Relaxed point defects in Ba3SrCa2Mo2O12 (P-4m2)

Each is one defect in a periodic cell, named by the atoms that it adds and removes. Nearby atoms may have rearranged, and its site needn't be the most stable one. Unless it was free, the lattice is the bulk crystal's, which may come from another functional.

Sr in place of one O atom (Ba12Ca8Mo8O47Sr5, charge +4), loosely relaxed in r2SCAN:
80
Lattice="5.9086 5.9086 -8.354 5.9086 -5.9086 -8.354 -5.9086 5.9086 -8.354" pbc="T T T"
Sr 5.748 5.735 -21.605
O 5.929 2.939 -20.736
O 5.017 4.758 -18.99
O 1.533 10.072 -18.869
O 7.035 1.461 -18.771
O 4.373 1.946 -18.782
Mo 5.938 2.996 -18.809
O 1.698 4.016 -18.787
Ca 3.022 5.919 -18.797
O 7.575 4.098 -18.75
O 5.811 3.083 -16.889
Ba 8.866 2.935 -16.673
Ba 0.108 5.878 -16.684
O 8.832 -0.066 -16.563
Ba 5.892 0.198 -16.613
Ba 2.889 2.951 -16.641
Ba 2.793 8.82 -16.643
O 3.124 -0.086 -16.456
O 2.954 5.841 -16.464
Ba 5.731 5.796 -16.134
O 1.504 -1.318 -14.684
Mo 8.773 0.012 -14.672
O 10.251 1.265 -14.655
O 1.597 1.37 -14.749
O 7.537 1.46 -14.744
O 1.574 7.329 -14.7
Ca -0.048 8.848 -14.688
O 10.069 -1.441 -14.61
O 7.324 -1.213 -14.621
Mo 2.919 -0.007 -14.554
Ca -0.035 2.954 -14.589
Ca 5.858 2.964 -14.563
O 1.43 4.64 -14.512
Mo 2.852 5.916 -14.518
O 4.283 7.214 -14.492
O 4.325 1.259 -14.412
O 4.176 4.517 -14.439
O 4.197 -1.383 -14.322
O 8.768 0.071 -12.748
O 2.656 6.022 -12.66
Sr 0.03 6.25 -12.672
O 2.481 0.098 -12.561
Sr 6.117 0.081 -12.618
Ba 8.746 2.944 -12.599
Ba 3.025 2.961 -12.568
Ba 2.956 8.851 -12.524
O 5.999 2.675 -12.36
O 0.312 2.399 -12.119
O 5.094 -1.363 -10.822
O 4.801 4.51 -10.717
O -1.023 4.748 -10.742
Sr 0.815 0.407 -10.586
Mo 6.023 -2.991 -10.483
Ca 3.446 -0.188 -10.455
Mo 5.919 2.959 -10.486
Mo -0.104 3.248 -10.495
O 1.599 3.97 -10.463
Ca 2.978 5.916 -10.468
O 4.424 -4.079 -10.418
O 7.121 1.448 -10.352
O 4.326 1.837 -10.404
O -1.485 1.942 -10.407
Ca -2.928 5.964 -10.422
O 0.166 2.761 -8.707
O 5.87 -2.831 -8.562
O 5.865 3.067 -8.584
Ba 5.879 5.914 -8.452
O 2.756 -0.014 -8.257
Ba 3 2.945 -8.271
O 4.128 -1.466 -6.283
Mo 2.935 0.01 -6.251
O 4.398 1.217 -6.342
O 1.657 1.437 -6.321
Ca -0.043 2.964 -6.244
O 1.447 -1.238 -6.06
O 2.977 0.127 -4.357
Ba 2.947 2.971 -4.217
Sr 0.179 0.08 -4.071
O 0.183 2.671 -4.015
O 1.219 1.369 -1.989

Sr in place of one O atom (Ba12Ca8Mo8O47Sr5, charge +3, atomic moments summing to 0.9 μB), loosely relaxed in r2SCAN:
80
Lattice="5.9086 5.9086 -8.354 5.9086 -5.9086 -8.354 -5.9086 5.9086 -8.354" pbc="T T T"
Sr 5.748 5.734 -21.609
O 5.943 2.938 -20.745
O 5.008 4.747 -19
O 1.541 10.065 -18.874
O 7.048 1.489 -18.767
O 4.367 1.968 -18.785
Mo 5.935 3.017 -18.812
O 1.679 4.024 -18.788
Ca 3.041 5.92 -18.794
O 7.558 4.137 -18.747
O 5.81 3.085 -16.888
Ba 0.092 5.869 -16.679
Ba 2.852 8.802 -16.68
O 8.836 -0.053 -16.559
Ba 5.904 0.169 -16.628
Ba 2.891 2.956 -16.637
O 3.139 -0.103 -16.454
O 2.959 5.818 -16.458
Ba 5.733 5.8 -16.145
O 1.6 1.357 -14.777
O 1.517 -1.325 -14.686
Mo 8.778 0.009 -14.666
O 10.254 1.262 -14.661
O 7.539 1.45 -14.737
O 1.586 7.326 -14.723
Ca -0.04 8.842 -14.7
O 10.083 -1.437 -14.618
O 7.328 -1.219 -14.621
Mo 2.924 -0.013 -14.556
Ca -0.027 2.943 -14.556
Ca 5.859 2.957 -14.564
O 1.441 4.632 -14.515
Mo 2.857 5.916 -14.517
O 4.287 7.215 -14.488
O 4.319 1.264 -14.418
O 4.197 4.53 -14.422
O 4.218 -1.369 -14.283
O 8.768 0.054 -12.745
O 2.658 6.033 -12.659
Sr 0.04 6.248 -12.676
O 2.468 0.107 -12.564
Sr 6.103 0.075 -12.626
Ba 8.781 2.915 -12.573
Ba 3.005 2.971 -12.552
Ba 2.953 8.85 -12.514
O 6.011 2.674 -12.363
O 0.291 2.401 -12.168
O 5.065 -1.366 -10.825
O -1.035 4.821 -10.779
O 4.81 4.508 -10.72
Sr 0.738 0.487 -10.603
Mo 6.008 -2.991 -10.481
Ca 3.411 -0.194 -10.453
Mo 5.925 2.952 -10.49
Mo -0.153 3.306 -10.5
Ca 2.958 5.888 -10.463
O 4.415 -4.085 -10.418
O 7.124 1.437 -10.351
O 4.346 1.814 -10.409
O -1.474 1.851 -10.406
O 1.651 3.964 -10.439
Ca -2.939 5.973 -10.411
O 0.137 2.783 -8.661
O 5.858 -2.831 -8.561
O 5.871 3.057 -8.594
Ba 5.869 5.902 -8.456
Ba 2.969 -2.961 -8.316
Ba 2.973 2.948 -8.285
O 2.779 -0.017 -8.241
O 4.148 -1.461 -6.252
O 4.401 1.213 -6.321
O 1.657 1.426 -6.309
Ca -0.038 2.962 -6.268
Mo 2.938 0.005 -6.238
O 1.456 -1.246 -6.068
O 2.954 0.138 -4.348
Ba 2.948 2.984 -4.225
Sr 0.172 0.072 -4.073
O 0.18 2.668 -4.015
O 1.204 1.371 -1.978

Ca in place of one O atom (Ba12Ca9Mo8O47Sr4, charge +4), loosely relaxed in r2SCAN:
80
Lattice="5.9086 5.9086 -8.354 5.9086 -5.9086 -8.354 -5.9086 5.9086 -8.354" pbc="T T T"
Sr 5.779 5.897 -21.825
Ba 2.984 2.995 -20.891
Ba 8.858 2.951 -20.827
O 4.898 4.586 -19.168
O 4.446 1.794 -18.772
Mo 5.933 2.931 -18.79
Ca 3.073 5.917 -18.779
O 1.328 1.507 -18.562
O 7.174 1.553 -18.558
O 7.469 4.223 -18.647
O 5.673 3.143 -16.883
Ba 2.849 2.935 -16.675
Ba 0.086 5.907 -16.728
Ba 5.861 0.213 -16.559
Ba 2.816 8.803 -16.62
O 3.013 5.703 -16.443
Ba 5.768 5.794 -16.242
O 1.518 1.311 -14.836
O 10.203 1.339 -14.787
O 7.5 1.437 -14.763
O 1.506 7.22 -14.786
O 1.585 -1.392 -14.651
Mo 8.753 0.019 -14.664
O 10.109 -1.405 -14.603
Mo 2.933 -0.015 -14.554
Ca -0.029 2.984 -14.641
Ca 5.845 2.98 -14.564
O 4.189 7.339 -14.584
Ca -0.014 8.851 -14.64
O 4.201 1.388 -14.496
O 1.583 4.513 -14.487
Mo 2.89 5.918 -14.52
O 7.373 -1.232 -14.437
O -1.609 4.6 -14.382
O 4.353 4.695 -14.242
O 4.284 -1.233 -14.137
Sr -0.021 6.128 -12.82
O 8.886 0.203 -12.746
O 2.589 6.083 -12.656
O 2.384 0.153 -12.578
Ba 3.003 2.935 -12.582
Ba 8.765 2.971 -12.632
Sr 6.159 0.033 -12.47
O 6.029 2.644 -12.356
O 0.161 8.668 -12.331
O 0.19 2.279 -12.064
O -1.152 4.521 -10.996
O 4.86 -1.489 -10.877
Ca 0.564 0.192 -10.894
O 4.736 4.439 -10.716
Mo 5.989 -2.989 -10.496
O 7.451 -1.711 -10.536
Ca 3.304 -0.146 -10.453
Mo 5.937 2.956 -10.489
O 7.381 4.234 -10.541
Ca 2.942 5.877 -10.463
O 4.497 -4.217 -10.404
O 4.437 1.744 -10.406
Mo -0.098 3.208 -10.412
O 1.619 3.79 -10.411
Ca -2.924 5.933 -10.432
O 7.257 1.527 -10.312
O -1.016 1.568 -9.985
O 5.811 -2.736 -8.584
O 5.861 3.069 -8.577
O -0.198 3.438 -8.569
Ba 5.868 5.899 -8.516
Ba 2.969 -2.951 -8.33
O 3.027 -0.063 -8.176
Ba 3.087 2.939 -8.232
O 2.862 5.734 -8.192
O -2.768 5.716 -8.083
O 1.597 1.41 -6.486
O 1.576 -1.332 -6.175
Mo 2.932 0.036 -6.232
O 4.323 1.346 -6.206
Ca -0.057 3.003 -6.211
O 2.749 0.211 -4.343
Sr 0.131 0.027 -4.084
O 0.205 2.577 -4

Mo in place of one O atom (Ba12Ca8Mo9O47Sr4, charge +2), loosely relaxed in r2SCAN:
80
Lattice="5.9086 5.9086 -8.354 5.9086 -5.9086 -8.354 -5.9086 5.9086 -8.354" pbc="T T T"
Sr 5.875 5.714 -21.802
O 3.187 5.968 -21.092
Ba 2.98 8.786 -20.825
O 5.701 3.161 -20.689
O 7.308 1.91 -18.918
Mo 5.867 3.116 -18.807
Ca 2.829 5.889 -18.758
O 4.509 1.903 -18.613
O 4.718 4.718 -18.515
O 6.261 3.26 -16.938
Ba 5.91 0.023 -16.676
Ba 2.89 3.001 -16.655
Ba 2.903 8.837 -16.631
O 2.653 5.812 -16.408
O 10.276 1.237 -14.87
O 4.363 1.39 -14.902
O 1.634 1.263 -14.773
O 4.218 7.288 -14.747
O 1.733 -1.423 -14.565
Mo 3.08 0.001 -14.648
Mo 8.791 -0.005 -14.612
O 7.57 1.43 -14.591
Ca 5.939 2.991 -14.614
O 4.226 4.514 -14.624
Ca 0.007 8.803 -14.649
O 4.438 -1.318 -14.536
Ca 0.02 2.883 -14.541
Mo 2.89 5.903 -14.509
O 7.397 -1.256 -14.331
O 1.533 7.226 -14.343
O 1.503 4.571 -14.217
O 3.208 0.19 -12.763
Sr -0.105 5.916 -12.712
O -2.698 6.192 -12.667
Ba 2.996 -2.93 -12.554
Ba 3 2.943 -12.551
O 3.247 6.006 -12.645
Sr 5.876 0.015 -12.507
O 5.756 2.749 -12.378
Sr 5.862 5.878 -12.347
O 0.118 2.026 -12.247
O 1.122 -0.985 -10.865
O -1.152 4.338 -10.888
Mo -0.087 0.59 -10.829
O 7.262 -1.678 -10.712
O 7.325 4.237 -10.66
O 4.597 -1.581 -10.569
O 1.551 4.066 -10.607
O 7.07 1.453 -10.524
Mo 5.893 2.949 -10.488
O 4.677 4.438 -10.504
Ca -2.858 5.869 -10.47
O 7.25 -4.39 -10.363
Mo 5.914 -3.005 -10.446
Ca 3.031 0.015 -10.418
Ca 2.9 5.92 -10.44
O 4.385 1.768 -10.264
Mo 0.071 2.926 -10.289
O 4.528 -4.296 -10.183
O -1.626 1.703 -10.204
O 6.057 3.017 -8.57
O 6.019 -2.785 -8.522
O 0.133 3.099 -8.463
Ba 5.854 -0.023 -8.363
Ba 3.057 -2.998 -8.288
Ba 3.031 2.984 -8.289
O -2.831 5.687 -8.224
O 2.701 5.766 -8.17
O 2.926 -0.226 -8.087
Ba 0.025 -0.008 -7.872
O 4.452 1.229 -6.401
O 4.216 4.449 -6.389
O 1.746 1.445 -6.279
Mo 2.991 -0.015 -6.172
Ca 0.016 2.928 -6.184
O 4.276 -1.469 -6.052
O 1.524 -1.199 -5.865
Ba 2.921 2.98 -4.215
O -0.118 2.582 -3.966
Ba 0.069 -0.031 -0.151

Mo in place of one O atom (Ba12Ca8Mo9O47Sr4, charge +4), loosely relaxed in r2SCAN:
80
Lattice="5.9086 5.9086 -8.354 5.9086 -5.9086 -8.354 -5.9086 5.9086 -8.354" pbc="T T T"
Sr 6.119 5.05 -21.114
O 4.63 4.321 -19.03
O 7.238 4.29 -18.894
Ca 3.022 5.928 -18.916
O 4.503 1.642 -18.764
Mo 5.899 2.895 -18.806
O 7.283 1.603 -18.68
O 1.432 10.141 -18.634
O 5.839 3.001 -16.895
Ba 2.971 3.116 -16.783
Ba 2.843 8.675 -16.753
Ba 5.962 0.247 -16.702
Ba 5.908 5.8 -16.704
O 3.106 5.986 -16.551
O 9.264 0.438 -16.33
O 2.629 0.497 -16.346
O 1.579 -1.308 -14.765
Ca -0.033 2.984 -14.826
O 1.584 4.523 -14.798
O 1.621 7.258 -14.721
Ca -0.004 8.773 -14.719
Mo 3.116 -0.156 -14.646
Mo 8.738 -0.107 -14.582
O 7.608 1.417 -14.589
Ca 5.898 2.948 -14.598
O 4.292 4.551 -14.589
Mo 2.946 5.888 -14.599
O 10.249 -1.283 -14.534
O 4.258 1.318 -14.445
O 4.325 7.198 -14.341
O -1.394 1.449 -13.534
O 1.242 1.533 -13.481
O 3.069 -0.38 -12.807
O 8.437 -0.29 -12.766
O 2.643 5.797 -12.698
Sr -0.069 6.046 -12.715
Ba 8.623 3.131 -12.556
Ba 3.151 3.11 -12.523
Ba 2.974 8.692 -12.487
Ba -2.969 8.779 -12.505
O 5.935 -2.562 -12.429
O 5.93 3.242 -12.357
O 0.08 8.575 -12.403
Sr 5.896 -0.032 -12.246
Mo -0.1 1.821 -12.196
O -1.462 1.846 -10.752
O 4.55 1.595 -10.658
O 1.312 1.813 -10.741
O 7.201 1.542 -10.582
Mo 5.911 -2.944 -10.537
Ca 2.895 0.025 -10.539
Mo 5.908 2.952 -10.475
O -1.123 4.634 -10.531
O 4.546 -1.586 -10.375
Ca -2.999 5.954 -10.384
Ca 3.02 5.957 -10.382
O 7.279 -1.612 -10.313
O 4.574 4.316 -10.345
Mo 0.034 3.275 -10.162
O 1.48 4.394 -9.898
O 5.842 -3.208 -8.634
O 5.844 2.793 -8.569
O -0.229 2.569 -8.505
Ba 2.92 -2.824 -8.422
Ba 5.906 -0.03 -8.41
Ba 3.086 2.849 -8.351
Ba 5.924 5.822 -8.435
O 2.895 0.12 -8.207
O -1.582 4.538 -6.771
O 1.617 4.571 -6.732
O 4.281 -1.368 -6.326
O 1.558 -1.316 -6.336
Mo 2.924 0.007 -6.268
Ca -0.006 2.932 -6.266
O 4.32 1.316 -6.219
O 1.596 1.38 -6.163
O 2.941 -0.06 -4.348
Sr 0.06 0.06 -4.241
O -1.294 1.583 -2.452
O 1.315 1.596 -2.377

Mo in place of one O atom (Ba12Ca8Mo9O47Sr4, charge +3, atomic moments summing to 0.9 μB), loosely relaxed in r2SCAN:
80
Lattice="5.9086 5.9086 -8.354 5.9086 -5.9086 -8.354 -5.9086 5.9086 -8.354" pbc="T T T"
Sr 5.902 5.694 -21.792
O 5.682 3.147 -20.681
O 7.312 1.888 -18.937
Mo 5.873 3.059 -18.812
Ca 2.819 5.892 -18.749
O 4.527 1.849 -18.598
O 4.705 4.696 -18.543
O 6.255 3.263 -16.959
Ba 2.88 2.999 -16.665
Ba 5.928 0.061 -16.613
Ba 2.864 8.836 -16.636
O 8.661 -0.117 -16.538
O 2.64 5.811 -16.409
Ba 5.931 5.883 -16.179
O 4.341 1.416 -14.9
O 1.626 1.259 -14.759
O 10.275 1.261 -14.783
O 4.208 7.307 -14.781
Mo 3.082 0.002 -14.655
O 1.744 -1.428 -14.563
O 4.461 -1.305 -14.568
Mo 8.797 -0.006 -14.612
O 7.548 1.421 -14.639
Ca 0.029 2.902 -14.559
Ca 5.927 2.995 -14.618
O 4.213 4.513 -14.642
Ca 0.006 8.807 -14.644
Mo 2.888 5.914 -14.517
O 7.411 -1.279 -14.398
O -1.638 4.436 -14.384
O 1.532 7.235 -14.327
O 1.503 4.582 -14.201
O 3.22 0.173 -12.771
O 8.993 0.068 -12.733
Sr -0.099 5.952 -12.738
O 3.286 6.022 -12.664
O -2.695 6.185 -12.658
Ba 8.816 -2.929 -12.562
Ba 3.05 2.964 -12.573
Sr 5.891 -0.004 -12.524
Ba 8.776 2.868 -12.506
O 5.79 2.748 -12.378
Sr 5.876 5.893 -12.328
O 0.371 1.979 -12.078
O 1.14 -1.029 -10.89
O -1.261 4.248 -10.893
Mo -0.082 0.501 -10.782
O 7.267 -1.68 -10.689
O 1.456 4.192 -10.689
O 4.604 -1.576 -10.56
O 7.299 4.25 -10.639
O 7.064 1.463 -10.495
Mo 5.873 2.952 -10.478
O 4.649 4.427 -10.51
Ca -2.895 5.883 -10.462
Ca 2.917 5.941 -10.46
O 7.244 -4.388 -10.368
Mo 5.914 -2.998 -10.449
Ca 3.041 0.001 -10.426
O 4.358 1.777 -10.278
Mo 0.038 3.017 -10.345
O 4.529 -4.286 -10.203
O -1.576 1.657 -10.144
O 6.025 3.025 -8.562
O 6.011 -2.789 -8.513
O 0.218 3.076 -8.537
Ba 5.846 -0.017 -8.359
Ba 3.068 -3.005 -8.286
Ba 3.051 2.994 -8.268
O -2.827 5.688 -8.227
O 2.922 -0.23 -8.082
O 4.45 1.232 -6.391
O 4.222 4.463 -6.365
O 1.748 1.441 -6.278
Mo 2.996 -0.016 -6.166
Ca 0.013 2.924 -6.207
O 1.525 -1.206 -5.863
Ba -2.885 2.983 -4.217
O -0.102 2.615 -3.975
Ba 0.043 -0.018 -0.14

Mo in place of one O atom (Ba12Ca8Mo9O47Sr4, charge +5, atomic moments summing to 0.9 μB), loosely relaxed in r2SCAN:
80
Lattice="5.9086 5.9086 -8.354 5.9086 -5.9086 -8.354 -5.9086 5.9086 -8.354" pbc="T T T"
O 4.366 4.673 -22.86
Sr 6.242 5.024 -21.052
O 4.633 4.293 -19.018
O 7.254 4.267 -18.863
Ca 3.003 5.907 -18.904
O 4.558 1.573 -18.79
Mo 5.909 2.872 -18.795
O 7.296 1.591 -18.659
O 1.385 10.18 -18.658
O 5.817 2.981 -16.888
Ba 2.96 3.128 -16.791
Ba 2.82 8.701 -16.757
Ba 5.952 0.273 -16.662
Ba 5.913 5.76 -16.688
O 3.11 6.018 -16.55
O 9.247 0.416 -16.355
O 2.672 0.498 -16.344
Ca -0.033 3.047 -14.89
O 1.573 -1.285 -14.788
O 1.566 4.562 -14.793
O 1.639 7.283 -14.692
Ca 0.004 8.801 -14.708
Mo 3.129 -0.169 -14.65
Mo 8.738 -0.108 -14.596
O 7.59 1.41 -14.614
Ca 5.887 2.951 -14.593
O 4.26 4.521 -14.61
Mo 2.959 5.901 -14.602
O 4.282 1.286 -14.409
O 4.36 7.176 -14.336
O -1.439 1.537 -13.66
O 1.187 1.605 -13.501
O 2.984 -0.352 -12.804
O 8.448 -0.246 -12.774
Sr -0.03 6.089 -12.786
O 2.664 5.795 -12.695
Ba 8.563 3.142 -12.562
Ba 3.147 3.105 -12.515
Ba 3.002 8.686 -12.486
Ba -2.941 8.795 -12.509
O 5.934 -2.535 -12.43
O 5.895 3.231 -12.352
O 0.104 8.583 -12.399
Sr 5.9 -0.002 -12.257
Mo -0.195 1.827 -12.305
O 1.189 1.731 -10.781
O -1.429 1.773 -10.845
Mo 5.918 -2.933 -10.552
O 4.543 1.589 -10.633
O 7.208 1.567 -10.577
Ca 2.901 0.015 -10.514
Mo 5.892 2.963 -10.466
O 4.54 -1.594 -10.376
Ca -3.007 5.962 -10.389
Ca 3.041 5.974 -10.386
O 7.274 -1.593 -10.311
O 4.529 4.286 -10.315
O -1.247 4.454 -10.319
Mo 0.068 3.247 -10.116
O 1.462 4.351 -9.992
O 5.851 -3.214 -8.655
O 5.864 2.801 -8.559
O -0.189 2.539 -8.498
Ba 2.925 -2.835 -8.409
Ba 5.909 -0.005 -8.421
Ba 5.922 5.843 -8.43
Ba 3.134 2.841 -8.307
O 2.878 0.133 -8.196
O -1.581 4.505 -6.741
O 1.629 4.553 -6.743
O 1.551 -1.304 -6.312
O 4.288 -1.343 -6.344
Mo 2.93 0.013 -6.257
O 4.325 1.341 -6.229
Ca 0.012 2.924 -6.242
O 1.615 1.386 -6.125
O 2.997 -0.076 -4.34
Sr 0.073 0.066 -4.226
O -1.262 1.566 -2.47
O 1.344 1.625 -2.388

Mo in place of one Ba atom (Ba11Ca8Mo9O48Sr4, charge +4), loosely relaxed in r2SCAN:
80
Lattice="5.9086 5.9086 -8.354 5.9086 -5.9086 -8.354 -5.9086 5.9086 -8.354" pbc="T T T"
O 4.36 7.194 -22.814
Sr 5.672 5.618 -21.013
O 5.744 3.03 -20.733
O 7.193 4.392 -18.911
O 4.629 1.514 -18.799
Mo 5.911 2.947 -18.827
Ca 2.991 5.937 -18.818
O 4.516 4.252 -18.656
O 6.076 2.873 -16.916
Ba 2.917 2.896 -16.784
Ba 2.605 8.956 -16.778
Ba 6.037 0.156 -16.688
Ba 8.834 2.949 -16.739
Ba 5.996 5.674 -16.703
O 8.845 0.167 -16.536
O 3.025 6.344 -16.509
O 2.644 0.247 -16.418
O 4.204 4.514 -14.991
O 4.431 1.168 -14.756
Ca -0.108 2.979 -14.779
Mo 2.969 5.876 -14.77
O 10.193 -1.383 -14.692
O 1.534 4.668 -14.725
Mo 3.182 -0.169 -14.616
Mo 8.827 -0.022 -14.618
Ca 5.803 2.949 -14.558
Ca 0.044 8.871 -14.624
O 7.482 1.319 -14.451
O 1.455 -0.999 -14.449
O 1.691 7.221 -14.222
O 4.293 6.93 -13.958
O 1.997 2.089 -13.905
O 3.376 -0.241 -12.788
O 8.86 -0.176 -12.695
O -2.757 5.718 -12.702
Ba 8.799 2.961 -12.607
Sr -0.18 6.236 -12.635
Mo 1.898 3.17 -12.518
O 0.131 3.602 -12.49
O 2.949 4.599 -12.508
Ba 2.978 -2.941 -12.434
O 5.834 -2.525 -12.369
Sr 6.081 0.035 -12.408
O 5.948 3.204 -12.348
O 1.89 2.051 -11.103
O -0.829 1.516 -10.921
O 1.383 7.507 -10.679
Ca 2.996 0.041 -10.551
O 4.8 1.426 -10.563
O 7.434 1.725 -10.587
Mo 5.895 -2.938 -10.509
Mo 5.852 2.956 -10.523
Ca 2.984 5.852 -10.502
O 7.2 4.398 -10.357
Ca -3.003 5.951 -10.415
O 7.217 -1.521 -10.324
O 4.464 -1.704 -10.219
Mo -0.105 3.046 -10.229
O -1.518 4.11 -10.182
O 4.524 4.204 -10.197
O 1.211 4.333 -10.238
O 6.008 -3.218 -8.6
O 0.066 2.525 -8.539
O 5.959 2.777 -8.506
Ba 5.819 0.015 -8.416
Ba 5.83 5.849 -8.398
Ba 3.067 2.959 -8.264
O 2.792 0.224 -8.196
O -1.713 4.319 -6.677
O 4.228 -1.386 -6.538
O 1.571 4.523 -6.403
O 1.558 -1.349 -6.271
Mo 2.931 -0.013 -6.265
O 4.326 1.325 -6.22
Ca -0.036 2.836 -6.176
O 1.566 1.294 -5.985
Ba 2.919 2.97 -4.2
Sr 0.178 -0.056 -4.084
O -1.277 1.518 -2.359
O 1.368 1.66 -2.415

Mo in place of one Ba atom (Ba11Ca8Mo9O48Sr4, charge +3, atomic moments summing to 0.9 μB), relaxed in r2SCAN:
80
Lattice="5.9086 5.9086 -8.354 5.9086 -5.9086 -8.354 -5.9086 5.9086 -8.354" pbc="T T T"
O 4.355 7.201 -22.843
Sr 5.702 5.647 -21.037
O 5.75 3.048 -20.733
O 7.197 4.4 -18.91
O 4.639 1.519 -18.808
Mo 5.92 2.963 -18.822
Ca 3.015 5.953 -18.815
O 4.521 4.251 -18.64
O 6.086 2.865 -16.918
Ba 2.935 2.902 -16.777
Ba 2.64 8.987 -16.787
Ba 6.021 0.112 -16.708
Ba 8.848 2.937 -16.728
Ba 6.023 5.736 -16.713
O 8.834 0.156 -16.544
O 3.155 6.415 -16.517
O 2.591 0.268 -16.4
O 4.255 4.532 -14.964
O 1.592 4.652 -15.035
O 4.356 1.24 -14.768
Ca -0.049 2.984 -14.764
Mo 2.983 5.865 -14.808
O 10.202 -1.382 -14.706
Mo 3.17 -0.148 -14.603
Mo 8.833 -0.026 -14.624
Ca 5.822 2.947 -14.56
Ca 0.046 8.849 -14.63
O 1.475 -1.05 -14.445
O 7.48 1.307 -14.443
O 1.669 7.156 -14.214
O 4.286 6.946 -13.937
O 1.811 1.995 -13.655
O 3.398 -0.259 -12.785
O 8.879 -0.185 -12.698
O -2.775 5.726 -12.702
Ba 8.839 2.97 -12.592
Sr -0.164 6.223 -12.563
O 0.008 3.655 -12.515
O 2.746 4.629 -12.548
Ba 2.984 -2.958 -12.445
O 5.839 -2.533 -12.375
Sr 6.121 0.01 -12.409
O 5.978 3.225 -12.355
Mo 1.775 3.143 -12.29
O -0.88 1.501 -10.943
O 1.912 2.003 -10.836
O 1.396 7.525 -10.683
O 4.843 1.4 -10.608
O 7.456 1.736 -10.591
Mo 5.909 -2.95 -10.509
Ca 3.023 0.023 -10.55
Mo 5.858 2.953 -10.534
Ca 2.981 5.848 -10.539
O 7.179 4.417 -10.352
Ca -2.994 5.943 -10.403
O 7.217 -1.513 -10.331
Mo -0.113 3.031 -10.282
O 1.204 4.38 -10.303
O 4.464 -1.734 -10.218
O 4.492 4.171 -10.23
O -1.538 4.161 -10.129
O 6.007 -3.245 -8.611
O 0.026 2.568 -8.519
O 5.956 2.777 -8.523
Ba 5.813 0.02 -8.427
Ba 5.811 5.834 -8.413
Ba 3.004 2.947 -8.289
O 2.837 0.209 -8.198
O -1.681 4.382 -6.686
O 4.245 -1.393 -6.537
O 1.575 4.521 -6.391
O 1.579 -1.354 -6.285
Mo 2.955 -0.022 -6.265
O 4.338 1.318 -6.204
Ca -0.048 2.826 -6.201
O 1.577 1.294 -6.018
Ba 2.933 2.965 -4.215
Sr 0.201 -0.049 -4.114
O -1.256 1.496 -2.373
O 1.39 1.668 -2.428

Mo in place of one Ca atom (Ba12Ca7Mo9O48Sr4, charge +4), loosely relaxed in r2SCAN:
80
Lattice="5.9086 5.9086 -8.354 5.9086 -5.9086 -8.354 -5.9086 5.9086 -8.354" pbc="T T T"
O 4.392 4.717 -22.9
Ba 3.111 2.948 -20.855
Ba 8.728 2.987 -20.823
O 5.99 3.242 -20.72
O 7.346 1.684 -18.829
Mo 5.907 2.957 -18.83
Ca 2.947 5.879 -18.802
O 4.445 4.195 -18.74
O 7.214 4.355 -18.635
O 1.266 4.298 -18.457
O 5.775 2.812 -16.911
Ba 5.888 5.875 -16.844
Ba 2.906 8.86 -16.814
Ba 0.032 -0.004 -16.694
Ba 2.919 3.006 -16.654
Ba 8.83 2.985 -16.701
Ba 0.012 5.89 -16.638
O 9.1 0.248 -16.482
O 2.928 0.269 -16.465
O -0.148 2.773 -16.474
O 2.984 5.977 -16.42
O 1.598 -1.313 -14.804
O 4.315 -1.349 -14.678
Mo 8.777 -0.099 -14.654
Mo -0.04 2.912 -14.671
O 1.306 4.253 -14.667
Mo 3.032 -0.082 -14.605
O 7.546 1.345 -14.598
Ca 5.901 2.973 -14.649
O 4.202 4.523 -14.561
O 1.557 7.172 -14.564
Ca -0.01 8.854 -14.614
O 1.309 1.561 -14.486
O -1.367 4.275 -14.499
Mo 3.062 6.008 -14.518
O 4.256 1.345 -14.393
O -1.522 7.086 -14.357
O -1.365 1.579 -14.319
O 4.345 7.258 -14.292
O 2.705 -0.089 -12.751
O 8.641 -0.134 -12.751
O 2.661 5.709 -12.721
Sr 0.029 0.063 -12.626
Sr 0.022 5.763 -12.619
O 6.112 -2.458 -12.467
Sr 6.018 0.312 -12.531
Ba -2.929 2.946 -12.537
Ba 2.904 2.94 -12.54
O 0.087 3.081 -12.433
O 6.043 3.069 -12.386
Sr 6 5.691 -12.321
Mo 5.945 -2.865 -10.734
O -1.257 1.48 -10.692
O 4.634 1.53 -10.677
O -1.201 7.383 -10.74
O 7.279 -4.204 -10.543
Ca 2.974 -0.021 -10.461
O 7.303 1.627 -10.473
Mo -0.013 2.931 -10.494
Mo 5.909 2.941 -10.457
O 4.536 4.285 -10.511
Ca 2.976 5.942 -10.463
O 1.416 1.642 -10.446
O -1.408 4.235 -10.436
Ca -2.939 5.94 -10.446
O 4.519 -1.735 -10.322
O 1.305 4.327 -10.293
O 7.214 4.362 -10.324
O -0.173 2.769 -8.574
O 5.769 2.847 -8.558
Ba 2.951 2.926 -8.533
Ba -0.017 5.951 -8.512
O 3.16 0.047 -8.106
O 1.664 4.503 -6.612
O 1.682 -1.377 -6.428
O 1.625 1.4 -6.276
Ca 0.001 2.964 -6.338
Mo 2.855 0.083 -6.236
O 2.773 -0.167 -4.366
O -1.192 1.58 -2.442
